Relaxed structures: R-3m CdCl2(0001) on R-3m Sr3V2O8(0001)

7 cells of CdCl2(0001) on 3 of Sr3V2O8(0001), with [41-50] along [10-10]; the film is strained by −4.9% and −4.9% in the plane and +5.2% along its normal. The learned potential PET-MAD placed the film on the substrate, for up to three pairs of terminations. DFT then relaxed up to 6 Å on each side of the interface, with the rest of the substrate held and the rest of the film rigid, and the same atoms of each slab alone.

The interface (28 Cd, 56 Cl, 72 O, 27 Sr and 18 V atoms), relaxed in r2SCAN+rVV10:
201
Lattice="0 9.6626 0 -8.3681 -4.8313 0 0 0 56" pbc="T T F"
Sr -5.675 0.011 6.701
Sr -0.097 0.011 6.701
Sr -2.886 4.842 6.701
O -3.163 0.122 6.942
O -5.952 4.954 6.942
O -0.373 4.954 6.942
O -6.923 2.178 7.13
O -1.344 2.178 7.13
O -4.133 7.01 7.13
O -6.857 -2.105 7.33
O -4.067 2.726 7.33
O -1.278 7.558 7.33
V -5.629 -3.225 7.713
V -2.84 1.606 7.713
V -0.05 6.438 7.713
O -5.387 -0.157 8.98
O -8.177 4.674 8.98
O -2.598 4.674 8.98
Sr -2.954 -1.417 9.118
Sr -5.744 3.414 9.118
Sr -0.165 3.414 9.118
O -8.273 1.289 9.386
O -2.694 1.289 9.386
O -5.483 6.121 9.386
V -5.585 0.002 10.659
V -0.006 0.002 10.659
V -2.795 4.833 10.659
O -6.971 -0.84 11.191
O -5.649 1.635 11.154
O -0.07 1.635 11.154
O -4.181 3.991 11.191
O -2.86 6.466 11.154
O -1.392 8.823 11.191
O -4.212 -0.753 11.326
O -7.001 4.078 11.326
O -1.423 4.078 11.326
Sr -5.579 -3.221 11.798
Sr -2.789 1.61 11.798
Sr 0 6.442 11.798
Sr -2.789 -1.61 13.218
Sr -5.579 3.221 13.218
Sr 0 3.221 13.218
O -6.973 -4.026 13.816
O -5.579 -1.611 13.816
O -6.974 0.806 13.816
O -4.183 0.806 13.816
O -1.395 0.806 13.816
O -2.789 3.22 13.816
O -4.185 5.637 13.816
O -1.394 5.637 13.816
O 0 8.051 13.816
V -5.579 0 14.401
V 0 0 14.401
V -2.789 4.831 14.401
O -2.789 -1.61 15.628
O -5.579 3.221 15.628
O 0 3.221 15.628
Sr -5.579 -3.221 15.864
Sr -2.789 1.61 15.864
Sr 0 6.442 15.864
O -5.579 0 16.1
O 0 0 16.1
O -2.789 4.831 16.1
V -2.789 -1.61 17.327
V -5.579 3.221 17.327
V 0 3.221 17.327
O -6.973 -2.416 17.912
O -4.185 -2.416 17.912
O -2.789 0.001 17.912
O -6.974 2.415 17.912
O -4.183 2.415 17.912
O -1.395 2.415 17.912
O -5.579 4.832 17.912
O 0 4.832 17.912
O -1.394 7.247 17.912
Sr -5.579 0 18.51
Sr 0 0 18.51
Sr -2.789 4.831 18.51
Sr -5.579 -3.221 19.93
Sr -2.789 1.61 19.93
Sr 0 6.442 19.93
O -7.041 -0.776 20.407
O -1.457 -0.781 20.407
O -4.246 4.058 20.402
O -8.294 -3.24 20.537
O -5.504 1.594 20.542
O -2.722 6.425 20.535
O -4.248 -0.881 20.572
O -1.459 3.947 20.578
O -7.034 3.951 20.572
V -8.366 -1.619 21.069
V -5.572 3.219 21.065
V -2.788 8.046 21.066
O -2.453 1.53 22.346
O -8.059 1.548 22.358
O -5.265 6.387 22.358
Sr -5.823 -0.053 22.606
Sr -0.227 -0.064 22.607
Sr -3.011 4.796 22.609
O -8.128 -1.53 22.749
O -5.335 3.321 22.743
O -2.558 8.128 22.746
V -2.799 1.558 24.02
V -5.599 6.397 24.036
V -0.013 6.403 24.042
O -7.173 -3.792 24.436
O -4.382 1.05 24.409
O -1.595 5.898 24.445
O -5.377 -1.683 24.637
O -2.552 3.142 24.608
O -8.116 3.151 24.627
O -7.249 0.547 24.799
O -1.679 0.535 24.798
O -4.453 5.393 24.805
Sr -0.048 3.138 25.025
Sr -5.61 3.151 25.015
Sr -2.876 7.986 25.021
Cl -7.929 -0.433 27.942
Cl -4.304 0.237 27.865
Cl -0.717 0.951 27.898
Cl -3.13 3.67 27.889
Cl -5.523 6.448 27.864
Cl -1.893 7.133 27.922
Cl -6.726 2.979 27.959
Cd -5.888 -1.155 29.394
Cd -2.324 -0.434 29.422
Cd -7.107 5.106 29.439
Cd -3.546 5.739 29.391
Cd -8.306 1.611 29.534
Cd -4.694 2.299 29.454
Cd -1.143 2.988 29.469
Cl -3.906 -1.847 30.938
Cl -7.489 -2.496 30.979
Cl -6.283 0.901 30.974
Cl -2.723 1.604 30.997
Cl -5.124 4.379 30.967
Cl -1.568 5.066 30.983
Cl -0.335 8.546 30.977
Cl -5.91 -1.147 33.985
Cl -2.324 -0.457 33.985
Cl -8.301 1.614 33.985
Cl -4.715 2.304 33.985
Cl -1.129 2.994 33.985
Cl -7.106 5.065 33.985
Cl -3.52 5.755 33.985
Cd -7.504 -2.528 35.524
Cd -3.917 -1.838 35.524
Cd -6.308 0.923 35.524
Cd -2.722 1.613 35.524
Cd -5.113 4.374 35.524
Cd -1.526 5.064 35.524
Cd -0.331 8.515 35.524
Cl -7.902 -0.458 37.061
Cl -4.316 0.232 37.061
Cl -0.73 0.923 37.061
Cl -6.707 2.993 37.061
Cl -3.12 3.683 37.061
Cl -5.511 6.444 37.061
Cl -1.925 7.134 37.061
Cl -7.504 -2.528 40.079
Cl -3.918 -1.837 40.079
Cl -6.309 0.923 40.079
Cl -2.723 1.614 40.079
Cl -5.114 4.374 40.079
Cl -1.527 5.064 40.079
Cl -0.332 8.515 40.079
Cd -7.902 -0.457 41.617
Cd -4.316 0.233 41.617
Cd -0.729 0.923 41.617
Cd -6.707 2.994 41.617
Cd -3.12 3.684 41.617
Cd -5.511 6.445 41.617
Cd -1.925 7.135 41.617
Cl -5.91 -1.148 43.154
Cl -2.324 -0.458 43.154
Cl -8.301 1.613 43.154
Cl -4.714 2.303 43.154
Cl -1.128 2.993 43.154
Cl -7.105 5.064 43.154
Cl -3.519 5.754 43.154
Cl -7.896 -0.455 46.203
Cl -4.31 0.236 46.203
Cl -0.723 0.926 46.203
Cl -6.7 2.996 46.203
Cl -3.114 3.686 46.203
Cl -5.505 6.447 46.203
Cl -1.919 7.137 46.203
Cd -5.906 -1.147 47.734
Cd -2.32 -0.456 47.734
Cd -8.297 1.614 47.734
Cd -4.71 2.304 47.734
Cd -1.124 2.995 47.734
Cd -7.101 5.065 47.734
Cd -3.515 5.755 47.734
Cl -7.498 -2.528 49.274
Cl -3.911 -1.838 49.274
Cl -6.302 0.923 49.274
Cl -2.716 1.613 49.274
Cl -5.107 4.374 49.274
Cl -1.52 5.064 49.274
Cl -0.325 8.515 49.274

The strained slab of R-3m CdCl2(0001) alone (28 Cd and 56 Cl atoms), relaxed in r2SCAN+rVV10:
84
Lattice="0 9.6626 0 -8.3681 -4.8313 0 0 0 34.56" pbc="T T F"
Cl -7.904 -0.463 6.578
Cl -4.317 0.227 6.578
Cl -0.731 0.917 6.578
Cl -6.708 2.987 6.578
Cl -3.122 3.678 6.578
Cl -5.513 6.438 6.578
Cl -1.926 7.128 6.578
Cd -5.911 -1.154 8.12
Cd -2.325 -0.463 8.12
Cd -8.302 1.607 8.12
Cd -4.716 2.297 8.12
Cd -1.13 2.987 8.12
Cd -7.107 5.058 8.12
Cd -3.52 5.748 8.12
Cl -7.505 -2.534 9.654
Cl -3.919 -1.844 9.654
Cl -6.31 0.917 9.654
Cl -2.724 1.607 9.654
Cl -5.115 4.368 9.654
Cl -1.528 5.058 9.654
Cl -0.333 8.509 9.654
Cl -5.911 -1.153 12.693
Cl -2.324 -0.463 12.693
Cl -8.302 1.608 12.693
Cl -4.715 2.298 12.693
Cl -1.129 2.988 12.693
Cl -7.106 5.059 12.693
Cl -3.52 5.749 12.693
Cd -7.504 -2.534 14.232
Cd -3.917 -1.844 14.232
Cd -6.308 0.917 14.232
Cd -2.722 1.607 14.232
Cd -5.113 4.368 14.232
Cd -1.527 5.058 14.232
Cd -0.331 8.509 14.232
Cl -7.902 -0.464 15.768
Cl -4.316 0.227 15.768
Cl -0.73 0.917 15.768
Cl -6.707 2.987 15.768
Cl -3.121 3.677 15.768
Cl -5.511 6.438 15.768
Cl -1.925 7.128 15.768
Cl -7.505 -2.533 18.787
Cl -3.918 -1.843 18.787
Cl -6.309 0.917 18.787
Cl -2.723 1.608 18.787
Cl -5.114 4.368 18.787
Cl -1.527 5.059 18.787
Cl -0.332 8.51 18.787
Cd -7.902 -0.463 20.325
Cd -4.316 0.227 20.325
Cd -0.73 0.917 20.325
Cd -6.707 2.988 20.325
Cd -3.12 3.678 20.325
Cd -5.511 6.439 20.325
Cd -1.925 7.129 20.325
Cl -5.91 -1.154 21.862
Cl -2.324 -0.464 21.862
Cl -8.301 1.607 21.862
Cl -4.715 2.297 21.862
Cl -1.128 2.987 21.862
Cl -7.105 5.058 21.862
Cl -3.519 5.748 21.862
Cl -7.896 -0.461 24.91
Cl -4.31 0.23 24.91
Cl -0.724 0.92 24.91
Cl -6.701 2.99 24.91
Cl -3.114 3.681 24.91
Cl -5.505 6.441 24.91
Cl -1.919 7.131 24.91
Cd -5.906 -1.152 26.442
Cd -2.32 -0.462 26.442
Cd -8.297 1.608 26.442
Cd -4.711 2.299 26.442
Cd -1.124 2.989 26.442
Cd -7.101 5.059 26.442
Cd -3.515 5.75 26.442
Cl -7.498 -2.534 27.982
Cl -3.911 -1.844 27.982
Cl -6.302 0.917 27.982
Cl -2.716 1.607 27.982
Cl -5.107 4.368 27.982
Cl -1.521 5.058 27.982
Cl -0.325 8.509 27.982
